Relaxed structures: I4/mcm Ir3Si(101) on Pm-3m SmRh(110)

4 cells of Ir3Si(101) on 6 of SmRh(110), with [10-1] along [1-10]; the film is strained by +3.0% and −0.5% in the plane and −1.2% along its normal. The learned potential PET-MAD placed the film on the substrate, for up to three pairs of terminations. DFT then relaxed up to 6 Å on each side of the interface, with the rest of the substrate held and the rest of the film rigid, and the same atoms of each slab alone.

The interface (72 Ir, 30 Rh, 24 Si and 30 Sm atoms), relaxed in r2SCAN+rVV10:
156
Lattice="0 9.8095 0 -10.4045 0 0 0 0 35.84" pbc="T T F"
Sm -10.402 0 6.567
Sm -6.934 0 6.567
Sm -3.466 0 6.567
Sm -10.402 4.905 6.567
Sm -6.934 4.905 6.567
Sm -3.466 4.905 6.567
Rh -8.667 2.445 6.804
Rh -5.199 2.445 6.804
Rh -1.731 2.445 6.804
Rh -8.667 7.35 6.804
Rh -5.199 7.35 6.804
Rh -1.731 7.35 6.804
Rh -8.67 4.902 8.881
Rh -5.202 4.902 8.881
Rh -1.734 4.902 8.881
Rh -8.67 9.807 8.881
Rh -5.202 9.807 8.881
Rh -1.734 9.807 8.881
Sm -10.4 2.451 8.967
Sm -6.932 2.451 8.967
Sm -3.464 2.451 8.967
Sm -10.4 7.356 8.967
Sm -6.932 7.356 8.967
Sm -3.464 7.356 8.967
Sm -6.936 0 11.312
Sm -3.468 0 11.312
Sm 0 0 11.312
Rh -8.67 2.452 11.312
Rh -5.202 2.452 11.312
Rh -1.734 2.452 11.312
Sm -6.936 4.905 11.312
Sm -3.468 4.905 11.312
Sm 0 4.905 11.312
Rh -8.67 7.357 11.312
Rh -5.202 7.357 11.312
Rh -1.734 7.357 11.312
Rh -5.196 0.047 13.711
Sm -6.911 2.468 13.707
Rh -8.661 4.91 13.71
Rh -5.16 4.884 13.68
Rh -1.734 4.912 13.72
Sm -10.392 7.32 13.718
Rh -8.656 9.805 13.678
Rh -1.708 9.797 13.699
Sm -10.374 2.478 13.827
Sm -3.406 2.452 13.759
Sm -6.892 7.395 13.762
Sm -3.483 7.374 13.766
Rh -1.776 7.537 16.038
Rh -5.135 2.586 16.074
Sm -6.917 4.867 16.095
Rh -8.559 7.342 16.061
Sm -10.334 9.703 16.12
Sm -3.472 0.005 16.208
Sm -6.974 0.16 16.193
Rh -1.602 2.271 16.239
Sm -3.481 4.905 16.199
Sm -0.09 5.041 16.306
Rh -8.69 2.592 16.382
Rh -5.715 7.477 16.611
Ir -4.916 1.266 18.368
Ir -10.163 1.525 18.397
Ir -7.551 6.293 18.368
Ir -2.23 6.254 18.378
Ir -6.546 3.442 18.545
Ir -9.198 8.432 18.514
Si -1.279 8.396 18.512
Si -8.996 3.584 18.574
Ir -1.515 3.583 18.556
Ir -4.009 8.363 18.632
Si -3.935 3.398 18.731
Si -6.502 8.413 18.707
Ir -2.28 0.877 18.781
Ir -4.899 5.715 18.76
Ir -7.535 0.876 18.901
Ir -10.071 5.82 18.992
Ir -0.388 9.616 20.427
Ir -8.141 4.688 20.483
Ir -2.982 4.768 20.51
Ir -5.566 9.637 20.521
Si -1.263 2.076 20.709
Si -3.862 6.99 20.695
Ir -3.903 2.05 20.784
Ir -9.137 2.054 20.809
Si -6.455 2.07 20.759
Ir -6.505 6.948 20.785
Si -9.009 6.962 20.831
Ir -1.338 6.991 20.81
Ir -5.56 4.332 21.029
Ir -8.192 9.24 21.041
Ir -0.379 4.335 21.073
Ir -2.962 9.261 21.062
Ir -7.479 3.204 22.616
Ir -2.28 3.2 22.613
Ir -10.092 8.128 22.619
Ir -4.875 8.096 22.608
Si -9.194 0.59 22.919
Ir -6.508 0.571 22.939
Ir -1.296 0.583 22.92
Ir -9.086 5.485 22.926
Si -6.577 5.475 22.93
Ir -3.913 5.473 22.942
Si -1.397 5.486 22.927
Si -3.996 0.56 22.951
Ir -10.087 2.861 23.241
Ir -4.885 2.861 23.241
Ir -7.486 7.766 23.241
Ir -2.284 7.766 23.241
Ir -8.133 1.722 24.777
Ir -2.931 1.722 24.777
Ir -5.532 6.626 24.777
Ir -0.33 6.626 24.777
Ir -6.547 4.037 25.044
Ir -1.345 4.037 25.044
Ir -9.148 8.941 25.044
Ir -3.946 8.941 25.044
Si -9.023 4.004 25.077
Si -3.821 4.004 25.077
Si -6.422 8.909 25.077
Si -1.219 8.909 25.077
Ir -5.565 1.429 25.406
Ir -0.363 1.429 25.406
Ir -8.166 6.333 25.406
Ir -2.964 6.333 25.406
Ir -7.476 0.213 26.929
Ir -2.274 0.213 26.929
Ir -10.077 5.118 26.929
Ir -4.875 5.118 26.929
Ir -9.082 2.502 27.18
Ir -3.88 2.502 27.18
Ir -6.481 7.407 27.18
Ir -1.278 7.407 27.18
Si -6.577 2.496 27.365
Si -1.375 2.496 27.365
Si -9.179 7.401 27.365
Si -3.976 7.401 27.365
Ir -7.464 4.781 27.47
Ir -2.262 4.781 27.47
Ir -10.065 9.686 27.47
Ir -4.863 9.686 27.47
Ir -5.493 3.715 29.149
Ir -0.291 3.715 29.149
Ir -8.094 8.619 29.149
Ir -2.892 8.619 29.149
Ir -6.421 1.034 29.344
Ir -1.219 1.034 29.344
Ir -9.022 5.939 29.344
Ir -3.82 5.939 29.344
Si -9.189 1.008 29.438
Si -3.986 1.008 29.438
Si -6.588 5.913 29.438
Si -1.385 5.913 29.438
Ir -8.097 3.138 29.505
Ir -2.894 3.138 29.505
Ir -5.496 8.043 29.505
Ir -0.293 8.043 29.505

The strained slab of I4/mcm Ir3Si(101) alone (72 Ir and 24 Si atoms), relaxed in r2SCAN+rVV10:
96
Lattice="0 9.8095 0 -10.4045 0 0 0 0 25.6" pbc="T T F"
Ir -10.041 1.344 7.258
Ir -4.839 1.344 7.258
Ir -7.44 6.249 7.258
Ir -2.238 6.249 7.258
Si -8.973 3.503 7.364
Si -3.771 3.503 7.364
Si -6.372 8.408 7.364
Si -1.17 8.408 7.364
Ir -6.527 3.446 7.483
Ir -1.325 3.446 7.483
Ir -9.128 8.351 7.483
Ir -3.926 8.351 7.483
Ir -7.49 0.812 7.668
Ir -2.288 0.812 7.668
Ir -10.091 5.716 7.668
Ir -4.889 5.716 7.668
Ir -8.12 4.725 9.303
Ir -2.918 4.725 9.303
Ir -5.519 9.629 9.303
Ir -0.317 9.629 9.303
Si -6.428 2.065 9.499
Si -1.226 2.065 9.499
Si -9.029 6.97 9.499
Si -3.827 6.97 9.499
Ir -9.101 2.103 9.562
Ir -3.899 2.103 9.562
Ir -6.5 7.008 9.562
Ir -1.298 7.008 9.562
Ir -5.526 4.359 9.876
Ir -0.323 4.359 9.876
Ir -8.127 9.263 9.876
Ir -2.924 9.263 9.876
Ir -7.439 3.172 11.395
Ir -2.237 3.172 11.395
Ir -10.04 8.077 11.395
Ir -4.838 8.077 11.395
Si -9.169 0.569 11.729
Ir -6.464 0.557 11.731
Si -3.967 0.569 11.729
Ir -1.261 0.557 11.731
Ir -9.065 5.462 11.731
Si -6.568 5.473 11.729
Ir -3.862 5.462 11.731
Si -1.366 5.473 11.729
Ir -10.048 2.84 12.037
Ir -4.846 2.84 12.037
Ir -7.447 7.745 12.037
Ir -2.245 7.745 12.037
Ir -8.094 1.7 13.573
Ir -2.892 1.7 13.573
Ir -5.493 6.605 13.573
Ir -0.29 6.605 13.573
Ir -6.508 4.016 13.84
Ir -1.305 4.016 13.84
Ir -9.109 8.92 13.84
Ir -3.906 8.92 13.84
Si -8.983 3.983 13.873
Si -3.781 3.983 13.873
Si -6.382 8.888 13.873
Si -1.18 8.888 13.873
Ir -5.526 1.408 14.202
Ir -0.323 1.408 14.202
Ir -8.127 6.312 14.202
Ir -2.924 6.312 14.202
Ir -7.437 0.192 15.726
Ir -2.235 0.192 15.726
Ir -10.038 5.097 15.726
Ir -4.836 5.097 15.726
Ir -9.042 2.481 15.976
Ir -3.84 2.481 15.976
Ir -6.441 7.386 15.976
Ir -1.239 7.386 15.976
Si -6.538 2.475 16.162
Si -1.336 2.475 16.162
Si -9.139 7.38 16.162
Si -3.937 7.38 16.162
Ir -7.425 4.76 16.267
Ir -2.222 4.76 16.267
Ir -10.026 9.665 16.267
Ir -4.823 9.665 16.267
Ir -5.454 3.693 17.946
Ir -0.252 3.693 17.946
Ir -8.055 8.598 17.946
Ir -2.853 8.598 17.946
Ir -6.382 1.013 18.14
Ir -1.179 1.013 18.14
Ir -8.983 5.918 18.14
Ir -3.781 5.918 18.14
Si -9.149 0.987 18.235
Si -3.947 0.987 18.235
Si -6.548 5.892 18.235
Si -1.346 5.892 18.235
Ir -8.057 3.117 18.301
Ir -2.855 3.117 18.301
Ir -5.456 8.022 18.301
Ir -0.254 8.022 18.301
